Relaxed crystal structures

InSbSe (Pbam), relaxed in r2SCANh:
{"group": "Pbam", "cell": {"a": 17.108, "b": 10.842, "c": 4.11}, "sites": [["In", "4g", 0.2471, 0.6886, 0], ["In", "4h", 0.3705, 0.9102, 0.5], ["Sb", "4g", 0.3955, 0.5728, 0], ["Sb", "4h", 0.4725, 0.7086, 0.5], ["Se", "4h", 0.222, 0.8409, 0.5], ["Se", "4g", 0.3859, 0.0636, 0]]}
